Relaxed structures: P63mc BeO(10-10) on P42/mnm MgF2(110)

5 cells of BeO(10-10) on 3 of MgF2(110), with [2-423] along [1-11]; the film is strained by +3.6% and −3.1% in the plane and −0.1% along its normal. The learned potential PET-MAD placed the film on the substrate, for up to three pairs of terminations. DFT then relaxed up to 6 Å on each side of the interface, with the rest of the substrate held and the rest of the film rigid, and the same atoms of each slab alone.

The interface (70 Be, 72 F, 36 Mg and 70 O atoms), relaxed in r2SCAN+rVV10:
248
Lattice="3.0267 6.4861 0 -6.0533 6.4861 0 0 0 48" pbc="T T F"
F -0.003 0.006 6.511
F -3.029 6.492 6.511
F -0.003 6.492 6.511
F -1.512 2.018 7.709
F -1.511 4.469 7.697
F 1.515 4.469 7.697
Mg -4.542 6.487 7.661
Mg -1.515 6.487 7.661
Mg 1.512 6.487 7.661
F -4.538 8.504 7.709
F -1.512 8.504 7.709
F -1.511 10.955 7.697
Mg -3.025 3.244 7.916
Mg 0.002 3.244 7.916
Mg -3.025 9.73 7.916
F -3.029 6.482 9.067
F -0.002 6.482 9.067
F 3.025 6.482 9.067
F -3.027 3.248 9.823
F 0 3.248 9.823
F -3.027 9.734 9.823
Mg 0 0 11.04
Mg -3.026 6.486 11.04
Mg 0 6.486 11.04
Mg -1.513 3.245 11.12
Mg 1.513 3.245 11.12
F -4.539 5.201 11.078
F -1.513 5.201 11.078
F 1.514 5.201 11.078
F -4.539 7.774 11.073
F -1.513 7.774 11.073
F 1.514 7.774 11.073
Mg -1.513 9.731 11.12
F -3.027 3.243 12.371
F 0 3.243 12.371
F -3.027 9.729 12.371
F 0 0 13.054
F -3.027 6.486 13.054
F 0 6.486 13.054
F -1.513 1.963 14.334
Mg -3.027 3.243 14.334
Mg 0 3.243 14.334
F -1.513 4.523 14.334
F 1.513 4.523 14.334
Mg -4.54 6.486 14.334
Mg -1.513 6.486 14.334
Mg 1.513 6.486 14.334
F -4.54 8.45 14.334
F -1.513 8.45 14.334
Mg -3.027 9.729 14.334
F -1.513 11.009 14.334
F 0 0 15.614
F -3.027 6.486 15.614
F 0 6.486 15.614
F -3.027 3.243 16.297
F 0 3.243 16.297
F -3.027 9.729 16.297
Mg 0 0 17.577
Mg -1.513 3.243 17.577
Mg 1.513 3.243 17.577
F -4.54 5.206 17.577
F -1.513 5.206 17.577
F 1.513 5.206 17.577
Mg -3.027 6.486 17.577
Mg 0 6.486 17.577
F -4.54 7.766 17.577
F -1.513 7.766 17.577
F 1.513 7.766 17.577
Mg -1.513 9.729 17.577
F -3.027 3.243 18.857
F 0 3.243 18.857
F -3.027 9.729 18.857
F 0 0 19.541
F -3.027 6.486 19.541
F 0 6.486 19.541
F -1.507 1.954 20.83
Mg -0.001 3.238 20.793
Mg -4.538 6.486 20.778
Mg -1.515 6.497 20.77
F -4.528 8.453 20.836
F -1.531 8.457 20.798
F -1.493 11.011 20.838
F -1.516 4.525 20.858
F 1.508 4.527 20.861
Mg 1.511 6.487 20.873
Mg -3.008 9.741 20.901
Mg -0.011 9.712 20.905
F -3.02 6.517 22.057
F -0.094 6.649 22.104
F -2.943 12.865 22.113
F -0.008 3.166 22.734
F -2.969 9.7 22.925
F -0.025 9.673 22.907
F 1.286 5.228 23.71
Mg -3.005 6.512 23.933
F 1.698 7.646 23.925
Mg -1.482 3.172 23.999
Mg 1.492 3.271 23.973
F -1.523 5.227 24.045
Mg -0.008 6.593 24.061
F -4.53 7.718 24.118
Mg -3.033 12.731 24.069
F -4.321 5.206 24.399
F -1.64 7.728 24.556
Mg -1.462 9.761 25.097
F 0.023 3.315 25.291
F -3.339 10.887 25.307
F 0.353 8.869 25.415
O 1.45 6.75 26.779
Be 0.21 2.918 26.859
O -3.45 4.168 26.888
O -0.963 5.476 26.863
O -5.18 7.994 26.903
Be 0.804 8.179 26.871
O -2.685 9.268 26.878
Be -3.407 10.691 26.912
Be -4.042 5.527 27.189
Be -1.568 6.813 27.171
Be -0.152 0.451 27.528
Be -1.924 4.325 27.513
Be 0.513 5.615 27.488
O -1.263 2.837 27.572
O 1.183 4.104 27.555
O -3.076 6.71 27.608
O -0.639 8.013 27.642
Be -3.767 8.207 27.556
O -2.503 11.901 27.613
Be -1.327 9.491 27.683
Be -1.027 2.362 29.148
Be 1.386 3.653 29.147
O -0.362 0.879 29.167
O -2.165 4.774 29.166
O 0.271 6.061 29.16
Be -2.838 6.243 29.233
Be -0.384 7.538 29.205
O -3.968 8.666 29.172
O -1.56 9.97 29.212
Be -2.272 11.44 29.207
O -0.043 3.47 29.919
Be -3.136 3.667 29.942
Be -0.716 4.957 29.917
O -4.289 6.07 29.93
Be 1.691 6.26 29.923
O -1.853 7.363 29.934
Be -4.981 7.569 29.917
O 0.566 8.668 29.935
Be -2.553 8.851 29.943
O -3.688 11.253 29.936
Be 0.182 3.011 31.489
O -3.374 4.121 31.494
O -0.952 5.419 31.494
Be -4.055 5.606 31.489
O 1.469 6.716 31.494
Be -1.634 6.903 31.489
O -5.19 8.013 31.494
Be 0.788 8.2 31.489
O -2.768 9.31 31.494
Be -3.45 10.794 31.489
Be -0.121 0.416 32.262
O -1.254 2.825 32.257
O 1.167 4.122 32.257
Be -1.937 4.308 32.262
Be 0.485 5.605 32.262
O -3.07 6.716 32.257
O -0.649 8.013 32.257
Be -3.753 8.199 32.262
Be -1.331 9.497 32.262
O -2.465 11.905 32.257
O -0.347 0.878 33.819
Be -1.028 2.363 33.814
Be 1.393 3.66 33.814
O -2.163 4.77 33.819
O 0.258 6.067 33.819
Be -2.844 6.254 33.814
Be -0.423 7.551 33.814
O -3.979 8.662 33.819
O -1.558 9.959 33.819
Be -2.239 11.443 33.814
O -0.043 3.473 34.582
Be -3.147 3.659 34.587
Be -0.726 4.956 34.587
O -4.281 6.067 34.582
Be 1.695 6.254 34.587
O -1.859 7.365 34.582
Be -4.963 7.551 34.587
O 0.562 8.662 34.582
Be -2.542 8.848 34.587
O -3.675 11.256 34.582
Be 0.182 3.011 36.139
O -3.374 4.121 36.144
O -0.952 5.419 36.144
Be -4.055 5.606 36.139
O 1.469 6.716 36.144
Be -1.634 6.903 36.139
O -5.19 8.013 36.144
Be 0.788 8.2 36.139
O -2.768 9.31 36.144
Be -3.45 10.794 36.139
Be -0.121 0.416 36.912
O -1.254 2.825 36.907
O 1.167 4.122 36.907
Be -1.937 4.308 36.912
Be 0.485 5.605 36.912
O -3.07 6.716 36.907
O -0.649 8.013 36.907
Be -3.753 8.199 36.912
Be -1.331 9.497 36.912
O -2.465 11.905 36.907
O -0.352 0.882 38.469
Be -1.032 2.373 38.472
Be 1.39 3.671 38.472
O -2.168 4.773 38.469
O 0.254 6.071 38.469
Be -2.848 6.265 38.472
Be -0.426 7.562 38.472
O -3.984 8.665 38.469
O -1.562 9.962 38.469
Be -2.242 11.454 38.472
O -0.045 3.48 39.216
Be -3.145 3.649 39.188
Be -0.723 4.947 39.188
O -4.282 6.074 39.216
Be 1.698 6.244 39.188
O -1.861 7.372 39.216
Be -4.961 7.541 39.188
O 0.56 8.669 39.216
Be -2.539 8.838 39.188
O -3.677 11.263 39.216
O -3.388 4.123 40.807
O -0.967 5.42 40.807
O 1.454 6.718 40.807
O -5.204 8.015 40.807
O -2.783 9.312 40.807
Be 0.181 3.032 40.874
Be -4.057 5.626 40.874
Be -1.635 6.923 40.874
Be 0.786 8.221 40.874
Be -3.451 10.815 40.874
Be -0.07 0.302 41.278
Be -1.886 4.194 41.278
Be 0.536 5.491 41.278
Be -3.702 8.085 41.278
Be -1.28 9.383 41.278
O -1.264 2.849 41.503
O 1.158 4.147 41.503
O -3.08 6.741 41.503
O -0.658 8.038 41.503
O -2.474 11.93 41.503

The strained slab of P63mc BeO(10-10) alone (70 Be and 70 O atoms), relaxed in r2SCAN+rVV10:
140
Lattice="3.0267 6.4861 0 -6.0533 6.4861 0 0 0 28" pbc="T T F"
O -3.379 4.14 6.688
O -0.957 5.437 6.688
O 1.464 6.735 6.688
O -5.195 8.032 6.688
O -2.773 9.329 6.688
Be 0.239 2.889 6.905
Be -3.998 5.484 6.905
Be -1.577 6.781 6.905
Be 0.844 8.078 6.905
Be -3.393 10.673 6.905
Be -0.118 0.43 7.31
Be -1.934 4.322 7.31
Be 0.487 5.619 7.31
Be -3.75 8.213 7.31
Be -1.329 9.511 7.31
O -1.262 2.818 7.382
O 1.159 4.115 7.382
O -3.078 6.709 7.382
O -0.657 8.007 7.382
O -2.473 11.898 7.382
O -0.345 0.88 8.98
Be -1.025 2.349 9.005
Be 1.397 3.646 9.005
O -2.161 4.772 8.98
O 0.26 6.069 8.98
Be -2.841 6.24 9.005
Be -0.419 7.537 9.005
O -3.977 8.664 8.98
O -1.556 9.961 8.98
Be -2.235 11.429 9.005
O -0.046 3.471 9.728
Be -3.15 3.668 9.723
Be -0.729 4.966 9.723
O -4.283 6.065 9.728
Be 1.693 6.263 9.723
O -1.862 7.362 9.728
Be -4.966 7.56 9.723
O 0.56 8.66 9.728
Be -2.545 8.857 9.723
O -3.678 11.254 9.728
Be 0.184 3.007 11.289
O -3.372 4.117 11.294
O -0.951 5.415 11.294
Be -4.053 5.602 11.289
O 1.471 6.712 11.294
Be -1.632 6.899 11.289
O -5.188 8.009 11.294
Be 0.79 8.196 11.289
O -2.767 9.306 11.294
Be -3.448 10.791 11.289
Be -0.119 0.412 12.062
O -1.252 2.821 12.057
O 1.169 4.118 12.057
Be -1.935 4.304 12.062
Be 0.486 5.601 12.062
O -3.068 6.712 12.057
O -0.647 8.01 12.057
Be -3.751 8.196 12.062
Be -1.33 9.493 12.062
O -2.463 11.901 12.057
O -0.345 0.875 13.619
Be -1.026 2.359 13.614
Be 1.395 3.656 13.614
O -2.161 4.766 13.619
O 0.26 6.063 13.619
Be -2.842 6.25 13.614
Be -0.421 7.548 13.614
O -3.977 8.658 13.619
O -1.556 9.955 13.619
Be -2.237 11.439 13.614
O -0.042 3.469 14.382
Be -3.146 3.655 14.387
Be -0.724 4.953 14.387
O -4.279 6.064 14.382
Be 1.697 6.25 14.387
O -1.858 7.361 14.382
Be -4.962 7.547 14.387
O 0.564 8.658 14.382
Be -2.54 8.844 14.387
O -3.674 11.253 14.382
Be 0.184 3.007 15.939
O -3.372 4.117 15.944
O -0.951 5.415 15.944
Be -4.053 5.602 15.939
O 1.471 6.712 15.944
Be -1.632 6.899 15.939
O -5.188 8.009 15.944
Be 0.79 8.196 15.939
O -2.767 9.306 15.944
Be -3.448 10.791 15.939
Be -0.119 0.412 16.712
O -1.252 2.821 16.707
O 1.169 4.118 16.707
Be -1.935 4.304 16.712
Be 0.486 5.601 16.712
O -3.068 6.712 16.707
O -0.647 8.01 16.707
Be -3.751 8.196 16.712
Be -1.33 9.493 16.712
O -2.463 11.901 16.707
O -0.35 0.878 18.269
Be -1.03 2.37 18.272
Be 1.392 3.667 18.272
O -2.166 4.769 18.269
O 0.256 6.067 18.269
Be -2.846 6.261 18.272
Be -0.424 7.559 18.272
O -3.982 8.661 18.269
O -1.56 9.958 18.269
Be -2.24 11.45 18.272
O -0.043 3.476 19.016
Be -3.143 3.646 18.988
Be -0.721 4.943 18.988
O -4.28 6.071 19.016
Be 1.7 6.24 18.988
O -1.859 7.368 19.016
Be -4.959 7.537 18.988
O 0.562 8.665 19.016
Be -2.537 8.835 18.988
O -3.675 11.259 19.016
O -3.387 4.119 20.607
O -0.965 5.417 20.607
O 1.456 6.714 20.607
O -5.203 8.011 20.607
O -2.781 9.308 20.607
Be 0.182 3.028 20.674
Be -4.055 5.622 20.674
Be -1.634 6.92 20.674
Be 0.788 8.217 20.674
Be -3.45 10.811 20.674
Be -0.068 0.298 21.078
Be -1.884 4.19 21.078
Be 0.538 5.487 21.078
Be -3.7 8.082 21.078
Be -1.278 9.379 21.078
O -1.262 2.845 21.303
O 1.159 4.143 21.303
O -3.078 6.737 21.303
O -0.657 8.034 21.303
O -2.473 11.926 21.303
